Relaxed crystal structures

KBaRu4As4 (Cmmm), relaxed in r2SCAN:
{"group": "Cmmm", "cell": {"a": 5.821, "b": 12.662, "c": 5.823}, "sites": [["K", "2a", 0, 0, 0], ["Ba", "2c", 0.5, 0, 0.5], ["Ru", "8m", 0.25, 0.25, 0.2499], ["As", "4i", 0, 0.3494, 0], ["As", "4j", 0, 0.1504, 0.5]]}

LiRu2As (Fm-3m), relaxed in r2SCAN:
{"group": "Fm-3m", "cell": {"a": 5.85}, "sites": [["Ru", "8c", 0.25, 0.25, 0.25], ["As", "4a", 0, 0, 0], ["Li", "4b", 0.5, 0.5, 0.5]]}

Ti2MoRu (Fm-3m), relaxed in r2SCAN:
{"group": "Fm-3m", "cell": {"a": 6.21}, "sites": [["Ti", "8c", 0.25, 0.25, 0.25], ["Ru", "4a", 0, 0, 0], ["Mo", "4b", 0.5, 0.5, 0.5]]}

TiReRuGa (F-43m), relaxed in r2SCAN:
{"group": "F-43m", "cell": {"a": 6.117}, "sites": [["Ti", "4a", 0, 0, 0], ["Ga", "4b", 0.5, 0.5, 0.5], ["Re", "4c", 0.25, 0.25, 0.25], ["Ru", "4d", 0.75, 0.75, 0.75]]}

RuPtBe2 (Fm-3m), relaxed in PBEsol:
{"group": "Fm-3m", "cell": {"a": 5.565}, "sites": [["Be", "8c", 0.25, 0.25, 0.25], ["Ru", "4a", 0, 0, 0], ["Pt", "4b", 0.5, 0.5, 0.5]]}

VMoRuGa (F-43m), relaxed in PBEsol:
{"group": "F-43m", "cell": {"a": 6.044}, "sites": [["V", "4a", 0, 0, 0], ["Ga", "4b", 0.5, 0.5, 0.5], ["Mo", "4c", 0.25, 0.25, 0.25], ["Ru", "4d", 0.75, 0.75, 0.75]]}

Ti5Ru3 (Im-3m), relaxed in r2SCAN:
{"group": "Im-3m", "cell": {"a": 6.207}, "sites": [["Ti", "2a", 0, 0, 0], ["Ru", "6b", 0, 0.5, 0.5], ["Ti", "8c", 0.25, 0.25, 0.25]]}

HfTi4Ru3 (Im-3m), relaxed in r2SCAN:
{"group": "Im-3m", "cell": {"a": 6.272}, "sites": [["Hf", "2a", 0, 0, 0], ["Ru", "6b", 0, 0.5, 0.5], ["Ti", "8c", 0.25, 0.25, 0.25]]}

YRu2OsB2 (Cmmm), relaxed in r2SCAN:
{"group": "Cmmm", "cell": {"a": 5.502, "b": 9.503, "c": 3.019}, "sites": [["Y", "2a", 0, 0, 0], ["B", "4i", 0, 0.3334, 0], ["Os", "2c", 0.5, 0, 0.5], ["Ru", "4f", 0.25, 0.25, 0.5]]}
